Relaxed structures from a DFT study of the etch step *NiCl + *Cl → NiCl2(g) (the Ni is an adatom, and takes Cl from the terrace) on NiAl(110) with 1.1 Cl per nm² on its terrace

They can include metastable forms and reference structures, such as a clean host or a free molecule. Learned potentials proposed many of the starting structures, and made any amorphous part.

A slab (Al32Cl2Ni33), relaxed in r2SCAN+rVV10 with the first 32 atoms held:
67
Lattice="11.4299 0 0 -5.7149 8.0822 0 0 0 22.5" pbc="T T F"
Al 1.429 0 6
Al 4.286 0 6
Al 7.144 0 6
Al 10.001 0 6
Ni 0 2.021 6
Ni 2.857 2.021 6
Ni 5.715 2.021 6
Ni 8.572 2.021 6
Al -1.429 4.041 6
Al 1.429 4.041 6
Al 4.286 4.041 6
Al 7.144 4.041 6
Ni -2.857 6.062 6
Ni 0 6.062 6
Ni 2.857 6.062 6
Ni 5.715 6.062 6
Ni 0 0 8.021
Ni 2.857 0 8.021
Ni 5.715 0 8.021
Ni 8.572 0 8.021
Al -1.429 2.021 8.021
Al 1.429 2.021 8.021
Al 4.286 2.021 8.021
Al 7.144 2.021 8.021
Ni -2.857 4.041 8.021
Ni 0 4.041 8.021
Ni 2.858 4.041 8.021
Ni 5.715 4.041 8.021
Al -4.286 6.062 8.021
Al -1.429 6.062 8.021
Al 1.429 6.062 8.021
Al 4.286 6.062 8.021
Al 1.429 0.013 10.042
Ni 0.006 2.006 10.039
Ni 2.857 2.022 10.024
Ni 5.725 2.007 10
Ni 8.559 1.988 10.012
Al -1.458 4.038 9.99
Al 4.315 4.028 9.992
Al 7.148 4.033 10
Ni -2.864 6.067 9.984
Ni 5.721 6.078 10.035
Al -1.432 8.079 10.018
Al 4.286 8.066 10.024
Al 1.425 4.031 10.099
Ni 0.006 6.044 10.059
Ni 2.849 6.047 10.111
Al 1.431 8.06 10.053
Ni 2.874 0.015 11.928
Ni 3.047 4.012 11.938
Ni 5.773 4.02 11.918
Ni 8.523 4.036 11.921
Ni -0.197 4.065 11.944
Ni -0.037 8.06 11.925
Ni 0.018 0.047 11.955
Ni 8.572 0.011 11.962
Al 4.322 1.998 12.148
Al 7.129 1.995 12.131
Al -1.463 2.081 12.053
Al 4.348 5.967 12.117
Al -4.249 6.063 12.092
Al -1.494 6.077 12.126
Al 1.445 2.052 12.18
Al 1.386 6.041 12.263
Ni 1.427 4.011 13.59
Cl 4.313 7.525 13.83
Cl 1.323 5.889 14.66

A slab (Al32Cl2Ni33), relaxed in r2SCAN+rVV10 with the first 32 atoms held:
67
Lattice="11.4299 0 0 -5.7149 8.0822 0 0 0 22.5" pbc="T T F"
Al 1.429 0 6
Al 4.286 0 6
Al 7.144 0 6
Al 10.001 0 6
Ni 0 2.021 6
Ni 2.857 2.021 6
Ni 5.715 2.021 6
Ni 8.572 2.021 6
Al -1.429 4.041 6
Al 1.429 4.041 6
Al 4.286 4.041 6
Al 7.144 4.041 6
Ni -2.857 6.062 6
Ni 0 6.062 6
Ni 2.857 6.062 6
Ni 5.715 6.062 6
Ni 0 0 8.021
Ni 2.857 0 8.021
Ni 5.715 0 8.021
Ni 8.572 0 8.021
Al -1.429 2.021 8.021
Al 1.429 2.021 8.021
Al 4.286 2.021 8.021
Al 7.144 2.021 8.021
Ni -2.857 4.041 8.021
Ni 0 4.041 8.021
Ni 2.858 4.041 8.021
Ni 5.715 4.041 8.021
Al -4.286 6.062 8.021
Al -1.429 6.062 8.021
Al 1.429 6.062 8.021
Al 4.286 6.062 8.021
Al 4.287 0.018 10.02
Ni -0.007 1.981 10.03
Ni 2.838 2.032 10.023
Ni 8.598 1.986 10.006
Al -1.424 4.037 9.994
Al 1.377 4.034 9.961
Al 7.16 4.033 10.028
Ni -2.829 6.069 9.983
Ni -0.016 6.074 10.001
Al 4.29 8.043 10.03
Al -4.294 8.069 10.048
Al 1.442 8.071 10.047
Ni 5.724 2.027 10.063
Al 4.301 4.01 10.107
Ni 2.862 6.035 10.063
Ni 5.698 6.032 10.112
Ni 2.889 0.017 11.932
Ni 5.693 0.027 11.935
Ni -2.783 4.05 11.908
Ni -0.036 4.046 11.916
Ni 2.591 4.036 11.923
Ni 2.878 8.066 11.982
Ni 5.707 8.074 11.99
Al 4.248 2.042 12.13
Al 7.215 1.959 12.1
Al -1.421 2.075 12.072
Ni 6.01 4.05 12.111
Al 4.244 5.852 12.139
Al -4.171 6.106 12.073
Al -1.419 6.084 12.15
Al 1.351 6.079 12.114
Al 1.407 1.987 12.163
Ni 4.169 3.892 13.59
Cl 4.305 7.413 13.85
Cl 6.07 3.869 14.55

A slab (Al32Cl2Ni33), relaxed in r2SCAN+rVV10 with the first 32 atoms held:
67
Lattice="11.4299 0 0 -5.7149 8.0822 0 0 0 22.5" pbc="T T F"
Al 1.429 0 6
Al 4.286 0 6
Al 7.144 0 6
Al 10.001 0 6
Ni 0 2.021 6
Ni 2.857 2.021 6
Ni 5.715 2.021 6
Ni 8.572 2.021 6
Al -1.429 4.041 6
Al 1.429 4.041 6
Al 4.286 4.041 6
Al 7.144 4.041 6
Ni -2.857 6.062 6
Ni 0 6.062 6
Ni 2.857 6.062 6
Ni 5.715 6.062 6
Ni 0 0 8.021
Ni 2.857 0 8.021
Ni 5.715 0 8.021
Ni 8.572 0 8.021
Al -1.429 2.021 8.021
Al 1.429 2.021 8.021
Al 4.286 2.021 8.021
Al 7.144 2.021 8.021
Ni -2.857 4.041 8.021
Ni 0 4.041 8.021
Ni 2.858 4.041 8.021
Ni 5.715 4.041 8.021
Al -4.286 6.062 8.021
Al -1.429 6.062 8.021
Al 1.429 6.062 8.021
Al 4.286 6.062 8.021
Al 1.433 0.001 10.02
Al 4.29 0.03 10.049
Al 7.138 0.011 10.022
Ni 0.001 2.015 9.99
Ni 2.854 2.032 10.018
Ni 8.567 2.008 10.043
Al -1.423 4.045 10
Al 1.401 4.046 9.992
Al 7.174 4.061 9.992
Ni -2.838 6.078 9.998
Ni -0.021 6.096 10.007
Al 4.284 8.078 10.047
Ni 5.721 2.032 10.065
Al 4.278 4.049 10.092
Ni 2.874 6.071 10.079
Ni 5.701 6.056 10.062
Ni 2.84 0.031 11.93
Ni -0.047 4.04 11.922
Ni 2.665 4.038 11.945
Ni -2.797 4.06 11.917
Ni 5.888 4.097 11.928
Ni 2.855 8.048 11.949
Ni -5.688 8.074 11.924
Ni 5.706 0 11.968
Al 1.369 6.01 12.046
Al -1.392 2.017 12.092
Al 1.393 2.012 12.142
Al 7.174 2.137 12.131
Al -4.225 6.092 12.129
Al -1.441 6.087 12.132
Al 4.248 2.069 12.151
Al 4.296 6.063 12.306
Ni 4.289 3.992 13.6
Cl 7.16 0.595 13.849
Cl 4.233 5.87 14.686

A slab (Al32Cl2Ni33), relaxed in r2SCAN+rVV10 with the first 32 atoms held:
67
Lattice="11.4299 0 0 -5.7149 8.0822 0 0 0 22.5" pbc="T T F"
Al 1.429 0 6
Al 4.286 0 6
Al 7.144 0 6
Al 10.001 0 6
Ni 0 2.021 6
Ni 2.857 2.021 6
Ni 5.715 2.021 6
Ni 8.572 2.021 6
Al -1.429 4.041 6
Al 1.429 4.041 6
Al 4.286 4.041 6
Al 7.144 4.041 6
Ni -2.857 6.062 6
Ni 0 6.062 6
Ni 2.857 6.062 6
Ni 5.715 6.062 6
Ni 0 0 8.021
Ni 2.857 0 8.021
Ni 5.715 0 8.021
Ni 8.572 0 8.021
Al -1.429 2.021 8.021
Al 1.429 2.021 8.021
Al 4.286 2.021 8.021
Al 7.144 2.021 8.021
Ni -2.857 4.041 8.021
Ni 0 4.041 8.021
Ni 2.858 4.041 8.021
Ni 5.715 4.041 8.021
Al -4.286 6.062 8.021
Al -1.429 6.062 8.021
Al 1.429 6.062 8.021
Al 4.286 6.062 8.021
Al 1.447 0.012 10.007
Al 4.268 0.012 10.007
Ni 0 2.021 9.99
Ni 5.715 2.021 9.99
Al -1.447 4.029 10.007
Al 7.162 4.029 10.007
Ni -2.857 6.062 10.013
Ni -0.031 6.062 9.999
Ni 2.857 6.062 10.032
Ni 5.747 6.062 10
Ni 8.572 1.988 10.054
Ni 2.858 2.053 10.055
Al 1.444 4.048 10.08
Al 4.271 4.048 10.08
Al 1.444 8.075 10.08
Al 4.271 8.075 10.08
Ni 0.094 0.009 11.909
Ni 2.858 0.026 11.935
Ni 5.621 0.009 11.91
Ni -0.094 4.032 11.909
Ni 5.809 4.032 11.909
Ni 8.572 4.015 11.936
Al 1.309 6.061 12.04
Al 4.406 6.062 12.041
Al -1.403 2.012 12.107
Al 1.403 2.029 12.107
Al 4.312 2.028 12.107
Al 7.118 2.012 12.106
Ni 2.858 4.072 12.153
Al -4.247 6.062 12.157
Al -1.468 6.061 12.156
Ni 2.857 8.051 12.153
Ni 2.857 6.061 13.778
Cl 8.578 0.002 14.471
Cl 2.857 4.038 14.47

A slab (Al32Cl2Ni33), relaxed in r2SCAN+rVV10 with the first 32 atoms held:
67
Lattice="11.4299 0 0 -5.7149 8.0822 0 0 0 22.5" pbc="T T F"
Al 1.429 0 6
Al 4.286 0 6
Al 7.144 0 6
Al 10.001 0 6
Ni 0 2.021 6
Ni 2.857 2.021 6
Ni 5.715 2.021 6
Ni 8.572 2.021 6
Al -1.429 4.041 6
Al 1.429 4.041 6
Al 4.286 4.041 6
Al 7.144 4.041 6
Ni -2.857 6.062 6
Ni 0 6.062 6
Ni 2.857 6.062 6
Ni 5.715 6.062 6
Ni 0 0 8.021
Ni 2.857 0 8.021
Ni 5.715 0 8.021
Ni 8.572 0 8.021
Al -1.429 2.021 8.021
Al 1.429 2.021 8.021
Al 4.286 2.021 8.021
Al 7.144 2.021 8.021
Ni -2.857 4.041 8.021
Ni 0 4.041 8.021
Ni 2.858 4.041 8.021
Ni 5.715 4.041 8.021
Al -4.286 6.062 8.021
Al -1.429 6.062 8.021
Al 1.429 6.062 8.021
Al 4.286 6.062 8.021
Al 1.429 0.031 10.018
Al 4.287 0 10.024
Al 10.001 0 10.024
Ni 5.74 2 9.995
Ni 8.547 2 9.995
Al -1.454 4.041 10.02
Al 4.312 4.041 10.02
Al 7.144 4.041 9.989
Ni -2.881 6.082 9.996
Ni 5.74 6.082 9.995
Al 1.428 8.051 10.017
Ni -0.003 2.051 10.065
Ni 2.861 2.051 10.063
Ni -0.003 6.03 10.064
Ni 2.859 6.03 10.065
Al 1.429 4.041 10.158
Ni 0.029 0.054 11.935
Ni 2.828 0.053 11.935
Ni 5.803 4.041 11.902
Ni 8.484 4.041 11.903
Ni 0.031 8.028 11.936
Ni 2.826 8.028 11.935
Al 4.382 1.938 12.088
Al 9.905 1.938 12.089
Al 1.43 2.084 12.145
Ni -0.317 4.04 12.095
Ni 3.174 4.041 12.095
Al 1.428 5.996 12.146
Al -1.524 6.143 12.088
Al 4.382 6.144 12.089
Al 7.143 1.981 12.153
Al -4.286 6.101 12.151
Ni 1.429 4.039 13.701
Cl -0.589 4.026 14.39
Cl 3.446 4.049 14.391

A slab (Al32Cl2Ni33), relaxed in r2SCAN+rVV10 with the first 32 atoms held:
67
Lattice="11.4299 0 0 -5.7149 8.0822 0 0 0 22.5" pbc="T T F"
Al 1.429 0 6
Al 4.286 0 6
Al 7.144 0 6
Al 10.001 0 6
Ni 0 2.021 6
Ni 2.857 2.021 6
Ni 5.715 2.021 6
Ni 8.572 2.021 6
Al -1.429 4.041 6
Al 1.429 4.041 6
Al 4.286 4.041 6
Al 7.144 4.041 6
Ni -2.857 6.062 6
Ni 0 6.062 6
Ni 2.857 6.062 6
Ni 5.715 6.062 6
Ni 0 0 8.021
Ni 2.857 0 8.021
Ni 5.715 0 8.021
Ni 8.572 0 8.021
Al -1.429 2.021 8.021
Al 1.429 2.021 8.021
Al 4.286 2.021 8.021
Al 7.144 2.021 8.021
Ni -2.857 4.041 8.021
Ni 0 4.041 8.021
Ni 2.858 4.041 8.021
Ni 5.715 4.041 8.021
Al -4.286 6.062 8.021
Al -1.429 6.062 8.021
Al 1.429 6.062 8.021
Al 4.286 6.062 8.021
Al 1.429 0.003 10.036
Al 4.286 0 10.006
Al 10.001 0 10.006
Ni 5.723 2.019 9.99
Ni 8.565 2.019 9.991
Al -1.44 4.041 10.026
Al 4.298 4.041 10.025
Al 7.144 4.041 10.02
Ni -2.864 6.063 9.99
Ni 5.722 6.064 9.991
Al 1.429 8.079 10.036
Ni 0.01 2.025 10.053
Ni 2.848 2.025 10.055
Al 1.429 4.041 10.077
Ni 0.01 6.057 10.054
Ni 2.847 6.057 10.054
Ni 2.888 0.011 11.908
Ni 11.4 0.011 11.908
Ni 5.748 4.041 11.928
Ni 8.539 4.041 11.929
Ni -0.03 8.072 11.908
Ni 2.887 8.071 11.908
Ni -0.098 4.041 11.962
Ni 2.955 4.041 11.963
Al 4.336 2.019 12.116
Al 7.143 2.002 12.123
Al 9.951 2.019 12.116
Al -4.287 6.081 12.123
Al -1.479 6.063 12.116
Al 4.336 6.063 12.115
Al 1.428 2.024 12.218
Al 1.429 6.057 12.218
Ni 1.43 4.043 13.892
Cl 1.432 2.011 14.543
Cl 1.427 6.076 14.543

A slab (Al32Cl2Ni33, net moment 0.9 μB), relaxed in r2SCAN+rVV10 with the first 32 atoms held:
67
Lattice="11.4299 0 0 -5.7149 8.0822 0 0 0 22.5" pbc="T T F"
Al 1.429 0 6
Al 4.286 0 6
Al 7.144 0 6
Al 10.001 0 6
Ni 0 2.021 6
Ni 2.857 2.021 6
Ni 5.715 2.021 6
Ni 8.572 2.021 6
Al -1.429 4.041 6
Al 1.429 4.041 6
Al 4.286 4.041 6
Al 7.144 4.041 6
Ni -2.857 6.062 6
Ni 0 6.062 6
Ni 2.857 6.062 6
Ni 5.715 6.062 6
Ni 0 0 8.021
Ni 2.857 0 8.021
Ni 5.715 0 8.021
Ni 8.572 0 8.021
Al -1.429 2.021 8.021
Al 1.429 2.021 8.021
Al 4.286 2.021 8.021
Al 7.144 2.021 8.021
Ni -2.857 4.041 8.021
Ni 0 4.041 8.021
Ni 2.858 4.041 8.021
Ni 5.715 4.041 8.021
Al -4.286 6.062 8.021
Al -1.429 6.062 8.021
Al 1.429 6.062 8.021
Al 4.286 6.062 8.021
Al 1.429 -0.001 10.038
Al 4.286 0 10.01
Al 7.144 0.001 10.039
Al 10.001 0 10.01
Ni 0.014 2.022 10.047
Ni 2.843 2.022 10.048
Ni 5.719 2.021 9.994
Ni 8.569 2.021 9.994
Al -1.438 4.041 10.024
Al 4.295 4.041 10.024
Al 7.144 4.041 10.023
Ni -2.861 6.061 9.994
Ni 0.014 6.06 10.048
Ni 2.843 6.06 10.048
Ni 5.719 6.061 9.994
Al 1.429 4.041 10.051
Ni 2.886 0.008 11.912
Ni 11.402 0.008 11.911
Ni -0.042 4.041 11.939
Ni 2.9 4.041 11.939
Ni 5.739 4.041 11.927
Ni 8.549 4.041 11.927
Ni -0.029 8.074 11.912
Ni 2.886 8.074 11.912
Al 4.32 2.027 12.116
Al 7.144 2.006 12.122
Al 9.968 2.027 12.116
Al -4.286 6.077 12.122
Al -1.462 6.055 12.116
Al 4.32 6.055 12.116
Al 1.429 2.018 12.275
Al 1.429 6.064 12.274
Ni 1.43 4.04 13.932
Cl 1.425 1.963 14.623
Cl 1.429 6.118 14.622
